Relaxed structures from a DFT study of these cases:
- the reaction C2H3O2* + H2 → AcOH + H* at a full inhibitor layer of acetic acid (bound by AcOH + OH* → C2H3O2* + H2O; 3.4 per nm²) on amorphous SiO2 with 4.1 OH per nm²
- H2 adsorbed on a full inhibitor layer of acetic acid (bound by AcOH + OH* → C2H3O2* + H2O; 3.4 per nm²) on amorphous SiO2 with 4.1 OH per nm²

They can include metastable forms and reference structures, such as a clean host or a free molecule. Learned potentials proposed many of the starting structures, and made any amorphous part.

A slab (C10H22O65Si29), relaxed in r2SCAN+rVV10 with the first 34 atoms held:
126
Lattice="12.0481 0 0 -0.1842 12.0409 0 0 0 30" pbc="T T F"
H 6.495 8.504 6
H 1.397 2.37 6.221
H 5.891 4.253 6.189
H 11.44 11.547 6.235
O 0.269 11.591 6.618
O 0.771 2.226 6.933
O 8.161 3.645 7.092
H 10.633 4.226 7.212
Si 6.606 3.958 7.436
Si 6.571 8.685 7.449
Si 0.771 0.764 7.654
O 7.192 10.182 7.744
H 2.94 4.14 7.884
Si 9.444 3.98 8.027
O 5.941 2.668 8.148
O 7.549 7.546 8.092
O 5.076 8.57 8.086
O 2.237 0.405 8.21
O 6.488 5.182 8.481
O 9.145 0.083 8.704
O 11.695 0.874 8.784
O 9.067 5.368 8.81
O 3.884 10.753 8.875
O 9.703 2.679 8.951
Si 7.654 6.183 8.968
Si 7.948 10.878 9.001
Si 3.326 0.06 9.346
Si 10.2 1.178 9.301
Si 4.285 9.267 9.312
O 8.806 9.659 9.647
O 2.968 8.441 9.835
O 6.863 11.426 10.101
O 5.329 9.28 10.562
O 2.308 11.819 10.685
Si 3.002 4.295 9.329
O 2.997 5.89 9.475
O 4.473 1.163 9.659
Si 5.353 2.52 9.656
O 4.374 3.748 9.988
O 1.795 3.57 10.132
O 7.306 6.457 10.519
Si 2.842 7.024 10.584
O 6.543 2.646 10.76
O 10.337 1.104 10.908
Si 9.199 9.474 11.216
O 1.41 6.788 11.307
O 10.687 9.992 11.487
O 11.746 3.28 11.572
O 4.134 7.038 11.584
Si 1.319 3.308 11.663
O 9.004 7.963 11.738
Si 7.107 11.484 11.711
O 9.049 3.178 11.765
Si 10.465 2.372 11.924
Si 4.971 8.404 11.922
Si 7.602 2.465 11.964
Si 7.664 7.078 11.96
Si 1.998 0.287 12.134
O 7.906 0.883 12.072
O 8.192 10.375 12.091
O 1.971 1.918 12.214
O 0.306 11.816 12.298
O 6.408 7.957 12.523
O 1.758 4.571 12.606
O 5.878 11.262 12.745
Si 1.22 6.101 12.78
Si 11.422 10.614 12.784
O 4.005 9.244 12.904
O 7.967 5.923 13.037
O 2.757 11.593 13.225
O 10.739 1.83 13.42
O 7.052 2.865 13.443
O 11.752 6.07 13.387
O 0.236 9.377 13.359
O 1.957 7.221 13.713
O 10.34 11.253 13.842
Si 3.351 10.284 13.968
H 5.599 4.842 14.078
Si 10.229 0.7 14.437
H 5.081 6.494 14.362
Si 1.152 8.488 14.357
Si 5.887 11.377 14.383
Si 8.539 5.722 14.532
O 9.179 4.246 14.625
O 6.126 0.878 14.804
O 8.698 1.074 14.79
Si 7.33 1.942 14.758
C 5.192 5.515 14.835
Si 11.282 6.518 14.887
O 9.702 6.825 14.852
O 2.279 9.499 14.905
O 7.158 10.48 14.933
O 4.528 10.757 14.958
O 0.967 0.244 15.235
H 4.222 5.165 15.176
O 0.084 7.817 15.393
H 9.385 3.917 15.529
O 1.565 4.905 15.481
O 7.413 6.01 15.677
H 9.436 9.582 15.715
O 10.948 0.762 15.929
O 11.478 5.319 16.015
C 6.129 5.64 15.992
C 0.177 0.36 16.138
O 7.159 2.831 16.12
C 0.607 4.669 16.176
C 7.605 10.543 16.221
H 8.23 8.53 16.417
C 8.665 9.529 16.485
O 7.167 11.336 17.014
O 9.144 3.204 17.091
O 5.838 5.494 17.145
C 7.963 2.953 17.202
H 11.691 3.081 17.202
H 1.446 3.054 17.265
C 0.554 3.673 17.283
H 9.085 9.68 17.475
C 0.453 0.058 17.574
H 1.339 12.009 17.736
H 11.837 11.148 17.817
H 0.013 0.814 18.223
H 0.497 4.209 18.233
H 6.805 1.771 18.497
C 7.23 2.777 18.479
H 6.405 3.49 18.503
H 7.896 2.929 19.323

A slab (C10H24O65Si29), relaxed in r2SCAN+rVV10 with the first 34 atoms held:
128
Lattice="12.0481 0 0 -0.1842 12.0409 0 0 0 30" pbc="T T F"
H 6.495 8.504 6
H 1.397 2.37 6.221
H 5.891 4.253 6.189
H 11.44 11.547 6.235
O 0.269 11.591 6.618
O 0.771 2.226 6.933
O 8.161 3.645 7.092
H 10.633 4.226 7.212
Si 6.606 3.958 7.436
Si 6.571 8.685 7.449
Si 0.771 0.764 7.654
O 7.192 10.182 7.744
H 2.94 4.14 7.884
Si 9.444 3.98 8.027
O 5.941 2.668 8.148
O 7.549 7.546 8.092
O 5.076 8.57 8.086
O 2.237 0.405 8.21
O 6.488 5.182 8.481
O 9.145 0.083 8.704
O 11.695 0.874 8.784
O 9.067 5.368 8.81
O 3.884 10.753 8.875
O 9.703 2.679 8.951
Si 7.654 6.183 8.968
Si 7.948 10.878 9.001
Si 3.326 0.06 9.346
Si 10.2 1.178 9.301
Si 4.285 9.267 9.312
O 8.806 9.659 9.647
O 2.968 8.441 9.835
O 6.863 11.426 10.101
O 5.329 9.28 10.562
O 2.308 11.819 10.685
Si 3.003 4.297 9.328
O 3.004 5.892 9.471
O 4.473 1.163 9.659
Si 5.353 2.519 9.656
O 4.373 3.747 9.989
O 1.793 3.578 10.133
O 7.307 6.456 10.52
Si 2.844 7.024 10.582
O 6.542 2.645 10.763
O 10.338 1.105 10.908
Si 9.199 9.474 11.215
O 1.411 6.781 11.303
O 10.686 9.992 11.487
O 11.744 3.283 11.573
O 4.134 7.039 11.585
Si 1.317 3.31 11.663
O 9.005 7.963 11.738
Si 7.107 11.484 11.711
O 9.048 3.177 11.767
Si 10.464 2.372 11.924
Si 4.971 8.405 11.922
Si 7.601 2.464 11.967
Si 7.665 7.079 11.96
Si 1.998 0.287 12.134
O 7.907 0.882 12.072
O 8.191 10.374 12.091
O 1.968 1.918 12.207
O 0.306 11.814 12.298
O 6.409 7.959 12.521
O 1.759 4.569 12.612
O 5.878 11.263 12.745
Si 1.222 6.101 12.778
Si 11.421 10.613 12.785
O 4.006 9.245 12.903
O 7.967 5.926 13.04
O 2.759 11.596 13.224
O 10.739 1.829 13.42
O 7.051 2.862 13.447
O 11.755 6.07 13.387
O 0.233 9.374 13.36
O 1.959 7.224 13.707
O 10.338 11.252 13.842
Si 3.351 10.285 13.967
H 5.572 4.813 14.105
H 5.151 6.504 14.305
Si 10.231 0.699 14.438
Si 1.152 8.488 14.357
Si 5.89 11.375 14.383
Si 8.543 5.717 14.532
O 9.185 4.242 14.616
O 6.13 0.874 14.81
O 8.701 1.074 14.794
Si 7.332 1.94 14.762
C 5.196 5.544 14.824
Si 11.287 6.515 14.888
O 9.706 6.818 14.857
O 2.279 9.5 14.903
O 7.16 10.474 14.929
H 3.459 2.129 15.015
H 3.147 2.805 15.005
O 4.528 10.758 14.958
O 0.963 0.225 15.223
H 4.203 5.265 15.166
O 0.088 7.814 15.394
H 9.393 3.907 15.518
O 1.583 4.929 15.488
O 7.419 5.995 15.682
H 9.433 9.565 15.7
O 10.953 0.762 15.929
O 11.488 5.311 16.011
C 6.123 5.662 15.988
C 0.183 0.358 16.132
O 7.158 2.83 16.126
C 0.622 4.672 16.172
C 7.609 10.535 16.217
H 8.231 8.522 16.423
C 8.67 9.521 16.478
O 7.169 11.324 17.013
O 9.154 3.2 17.077
O 5.818 5.536 17.14
H 1.458 3.03 17.222
C 7.97 2.972 17.199
H 11.702 3.077 17.189
C 0.573 3.658 17.264
H 9.098 9.679 17.463
C 0.476 0.072 17.568
H 1.55 0.038 17.727
H -0.133 11.134 17.807
H -0.003 0.8 18.219
H 0.54 4.18 18.223
H 6.809 1.849 18.546
C 7.24 2.85 18.486
H 6.42 3.569 18.486
H 7.912 3.031 19.319

A slab (C10H24O65Si29), relaxed in r2SCAN+rVV10 with the first 34 atoms held:
128
Lattice="12.0481 0 0 -0.1842 12.0409 0 0 0 30" pbc="T T F"
H 6.495 8.504 6
H 1.397 2.37 6.221
H 5.891 4.253 6.189
H 11.44 11.547 6.235
O 0.269 11.591 6.618
O 0.771 2.226 6.933
O 8.161 3.645 7.092
H 10.633 4.226 7.212
Si 6.606 3.958 7.436
Si 6.571 8.685 7.449
Si 0.771 0.764 7.654
O 7.192 10.182 7.744
H 2.94 4.14 7.884
Si 9.444 3.98 8.027
O 5.941 2.668 8.148
O 7.549 7.546 8.092
O 5.076 8.57 8.086
O 2.237 0.405 8.21
O 6.488 5.182 8.481
O 9.145 0.083 8.704
O 11.695 0.874 8.784
O 9.067 5.368 8.81
O 3.884 10.753 8.875
O 9.703 2.679 8.951
Si 7.654 6.183 8.968
Si 7.948 10.878 9.001
Si 3.326 0.06 9.346
Si 10.2 1.178 9.301
Si 4.285 9.267 9.312
O 8.806 9.659 9.647
O 2.968 8.441 9.835
O 6.863 11.426 10.101
O 5.329 9.28 10.562
O 2.308 11.819 10.685
Si 3.003 4.296 9.329
O 2.998 5.891 9.474
O 4.473 1.163 9.659
Si 5.353 2.52 9.656
O 4.374 3.748 9.988
O 1.795 3.573 10.133
O 7.307 6.457 10.52
Si 2.843 7.024 10.584
O 6.543 2.645 10.761
O 10.337 1.104 10.908
Si 9.2 9.474 11.215
O 1.41 6.787 11.308
O 10.687 9.992 11.487
O 11.745 3.281 11.572
O 4.134 7.038 11.584
Si 1.319 3.31 11.664
O 9.005 7.963 11.737
Si 7.108 11.484 11.711
O 9.049 3.178 11.764
Si 10.464 2.372 11.923
Si 4.972 8.404 11.922
Si 7.602 2.464 11.964
Si 7.665 7.078 11.96
Si 1.999 0.288 12.134
O 7.905 0.882 12.073
O 8.193 10.375 12.091
O 1.972 1.919 12.212
O 0.307 11.816 12.298
O 6.408 7.958 12.522
O 1.758 4.572 12.608
O 5.878 11.259 12.744
Si 1.22 6.102 12.781
Si 11.422 10.614 12.783
O 4.006 9.243 12.905
O 7.968 5.924 13.037
O 2.759 11.595 13.224
O 10.736 1.832 13.42
O 7.054 2.864 13.444
O 11.753 6.073 13.388
O 0.235 9.376 13.359
O 1.958 7.224 13.713
O 10.343 11.254 13.844
Si 3.351 10.285 13.967
H 5.608 4.828 14.076
H 5.086 6.48 14.344
Si 10.232 0.701 14.439
Si 1.152 8.489 14.358
Si 5.889 11.375 14.381
Si 8.539 5.724 14.533
O 9.178 4.248 14.628
O 6.128 0.876 14.8
O 8.701 1.073 14.796
Si 7.332 1.941 14.759
C 5.196 5.506 14.826
Si 11.282 6.52 14.889
O 9.702 6.827 14.854
O 2.277 9.504 14.904
O 7.16 10.477 14.932
O 4.527 10.759 14.958
O 0.983 0.304 15.216
H 4.224 5.156 15.165
O 0.084 7.818 15.394
H 9.383 3.919 15.532
O 1.564 4.906 15.482
O 7.41 6.013 15.676
H 9.436 9.59 15.724
O 10.956 0.762 15.929
O 11.477 5.319 16.015
C 6.126 5.64 15.987
C 0.196 0.39 16.126
O 7.154 2.831 16.12
C 0.605 4.666 16.174
C 7.599 10.544 16.223
H 8.236 8.536 16.435
C 8.665 9.538 16.494
H 3.844 1.408 16.621
O 7.148 11.332 17.014
O 9.136 3.205 17.094
O 5.83 5.499 17.139
H 1.435 3.037 17.249
C 7.955 2.959 17.203
H 11.679 3.082 17.201
H 3.816 1.741 17.285
C 0.549 3.665 17.277
H 9.084 9.7 17.483
C 0.491 0.074 17.555
H 1.565 0.061 17.717
H -0.095 11.121 17.768
H -0.007 0.775 18.222
H 0.506 4.197 18.23
H 6.796 1.786 18.507
C 7.217 2.794 18.479
H 6.388 3.503 18.49
H 7.879 2.959 19.323

A slab (C10H22O65Si29), relaxed in r2SCAN+rVV10 with the first 34 atoms held:
126
Lattice="12.0481 0 0 -0.1842 12.0409 0 0 0 30" pbc="T T F"
H 6.495 8.504 6
H 1.397 2.37 6.221
H 5.891 4.253 6.189
H 11.44 11.547 6.235
O 0.269 11.591 6.618
O 0.771 2.226 6.933
O 8.161 3.645 7.092
H 10.633 4.226 7.212
Si 6.606 3.958 7.436
Si 6.571 8.685 7.449
Si 0.771 0.764 7.654
O 7.192 10.182 7.744
H 2.94 4.14 7.884
Si 9.444 3.98 8.027
O 5.941 2.668 8.148
O 7.549 7.546 8.092
O 5.076 8.57 8.086
O 2.237 0.405 8.21
O 6.488 5.182 8.481
O 9.145 0.083 8.704
O 11.695 0.874 8.784
O 9.067 5.368 8.81
O 3.884 10.753 8.875
O 9.703 2.679 8.951
Si 7.654 6.183 8.968
Si 7.948 10.878 9.001
Si 3.326 0.06 9.346
Si 10.2 1.178 9.301
Si 4.285 9.267 9.312
O 8.806 9.659 9.647
O 2.968 8.441 9.835
O 6.863 11.426 10.101
O 5.329 9.28 10.562
O 2.308 11.819 10.685
Si 3.001 4.298 9.329
O 2.993 5.893 9.472
O 4.472 1.164 9.661
Si 5.352 2.522 9.657
O 4.372 3.75 9.986
O 1.794 3.58 10.142
O 7.303 6.466 10.511
Si 2.843 7.025 10.585
O 6.537 2.65 10.77
O 10.333 1.103 10.909
Si 9.205 9.484 11.212
O 1.41 6.784 11.311
O 10.694 10.003 11.478
O 11.742 3.275 11.572
O 4.136 7.035 11.581
Si 1.315 3.31 11.669
O 9.017 7.973 11.727
Si 7.109 11.489 11.711
O 9.044 3.18 11.774
Si 10.458 2.371 11.924
Si 7.683 7.079 11.945
Si 4.983 8.393 11.924
Si 7.593 2.471 11.977
Si 2.005 0.289 12.136
O 7.901 0.888 12.073
O 8.2 10.384 12.091
O 1.974 1.921 12.216
O 0.313 11.821 12.306
O 6.423 7.944 12.519
O 1.736 4.57 12.626
Si 1.209 6.105 12.784
Si 11.424 10.618 12.779
O 5.884 11.262 12.752
O 4.017 9.237 12.905
O 8.055 5.905 12.976
O 2.766 11.59 13.223
O 10.729 1.837 13.425
O 11.741 6.08 13.402
O 0.228 9.378 13.363
O 7.055 2.865 13.463
O 1.946 7.224 13.716
O 10.342 11.255 13.837
Si 3.358 10.278 13.962
Si 10.225 0.699 14.435
Si 1.146 8.491 14.36
Si 5.888 11.38 14.388
Si 8.523 5.749 14.506
O 9.095 4.265 14.714
O 6.126 0.878 14.82
O 8.692 1.053 14.791
Si 7.334 1.942 14.774
Si 11.274 6.526 14.904
O 9.69 6.83 14.886
O 2.279 9.501 14.902
O 7.166 10.487 14.942
O 4.532 10.748 14.96
O 0.984 0.287 15.231
O 7.146 6.158 15.338
O 0.079 7.825 15.405
H 9.365 3.962 15.606
O 1.582 4.965 15.561
H 9.538 9.808 15.767
O 10.95 0.745 15.926
O 11.465 5.314 16.02
C 0.186 0.37 16.13
O 7.189 2.786 16.176
C 0.605 4.691 16.212
C 7.599 10.549 16.23
H 8.413 8.587 16.287
C 8.733 9.612 16.478
H 4.844 5.899 16.554
C 6.961 6.059 16.669
H 5.434 7.535 16.74
O 7.1 11.285 17.044
O 9.238 2.987 17.073
C 5.592 6.506 17.069
C 8.05 2.814 17.223
H 11.698 3.05 17.164
H 1.447 3.085 17.314
C 0.534 3.673 17.299
O 7.822 5.654 17.413
H 9.082 9.712 17.501
C 0.463 0.048 17.563
H 1.534 0.018 17.737
H -0.143 11.103 17.773
H 5.471 6.432 18.145
H 12.016 0.758 18.224
H 0.406 4.188 18.254
C 7.368 2.605 18.527
H 7.023 1.568 18.562
H 6.492 3.249 18.588
H 8.051 2.807 19.345

A slab (C8H20O63Si29), relaxed in r2SCAN+rVV10 with the first 34 atoms held:
120
Lattice="12.0481 0 0 -0.1842 12.0409 0 0 0 30" pbc="T T F"
H 6.495 8.504 6
H 1.397 2.37 6.221
H 5.891 4.253 6.189
H 11.44 11.547 6.235
O 0.269 11.591 6.618
O 0.771 2.226 6.933
O 8.161 3.645 7.092
H 10.633 4.226 7.212
Si 6.606 3.958 7.436
Si 6.571 8.685 7.449
Si 0.771 0.764 7.654
O 7.192 10.182 7.744
H 2.94 4.14 7.884
Si 9.444 3.98 8.027
O 5.941 2.668 8.148
O 7.549 7.546 8.092
O 5.076 8.57 8.086
O 2.237 0.405 8.21
O 6.488 5.182 8.481
O 9.145 0.083 8.704
O 11.695 0.874 8.784
O 9.067 5.368 8.81
O 3.884 10.753 8.875
O 9.703 2.679 8.951
Si 7.654 6.183 8.968
Si 7.948 10.878 9.001
Si 3.326 0.06 9.346
Si 10.2 1.178 9.301
Si 4.285 9.267 9.312
O 8.806 9.659 9.647
O 2.968 8.441 9.835
O 6.863 11.426 10.101
O 5.329 9.28 10.562
O 2.308 11.819 10.685
Si 3.001 4.298 9.329
O 2.993 5.892 9.475
O 4.472 1.164 9.66
Si 5.351 2.522 9.655
O 4.372 3.75 9.986
O 1.794 3.574 10.133
O 7.31 6.459 10.518
Si 2.842 7.026 10.586
O 6.54 2.649 10.761
O 10.336 1.104 10.908
Si 9.2 9.477 11.214
O 1.409 6.789 11.311
O 10.689 9.996 11.481
O 11.744 3.282 11.567
O 4.133 7.038 11.583
Si 1.317 3.312 11.663
O 9.008 7.968 11.738
Si 7.11 11.49 11.71
O 9.049 3.181 11.758
Si 10.463 2.376 11.918
Si 4.977 8.398 11.925
Si 7.6 2.474 11.963
Si 7.673 7.073 11.96
Si 2.001 0.29 12.134
O 7.902 0.89 12.073
O 8.198 10.383 12.092
O 1.97 1.921 12.212
O 0.31 11.817 12.301
O 6.415 7.951 12.523
O 1.748 4.572 12.612
O 5.883 11.267 12.749
Si 1.218 6.104 12.785
Si 11.424 10.614 12.777
O 4.013 9.247 12.903
O 8.004 5.917 13.023
O 2.762 11.596 13.224
O 10.737 1.834 13.415
O 7.062 2.876 13.446
O 11.752 6.075 13.401
O 0.231 9.376 13.36
O 1.954 7.227 13.715
O 10.345 11.254 13.84
Si 3.355 10.285 13.963
Si 10.232 0.702 14.428
Si 1.151 8.491 14.358
Si 5.885 11.388 14.383
Si 8.541 5.698 14.533
O 9.231 4.233 14.61
O 6.13 0.888 14.81
O 8.701 1.07 14.791
Si 7.338 1.949 14.751
Si 11.282 6.522 14.9
O 9.699 6.817 14.886
O 2.277 9.508 14.902
O 7.163 10.499 14.943
O 4.528 10.763 14.958
O 0.984 0.313 15.223
O 0.085 7.825 15.401
H 9.445 3.911 15.51
O 1.575 4.915 15.5
H 7.445 5.89 15.496
H 9.507 9.736 15.707
O 10.95 0.76 15.924
O 11.486 5.327 16.036
C 0.189 0.391 16.125
O 7.197 2.822 16.133
C 0.615 4.674 16.188
C 7.619 10.576 16.22
H 8.363 8.596 16.361
C 8.734 9.616 16.467
O 7.153 11.338 17.031
O 9.184 3.167 17.112
C 8.013 2.87 17.205
H 11.701 3.061 17.183
H 1.453 3.048 17.264
C 0.557 3.661 17.283
H 9.137 9.764 17.465
C 0.475 0.066 17.555
H 1.548 0.059 17.726
H -0.105 11.108 17.757
H 12.015 0.759 18.224
H 0.483 4.182 18.241
H 7.032 1.481 18.431
C 7.311 2.537 18.474
H 6.387 3.112 18.544
H 7.954 2.725 19.328
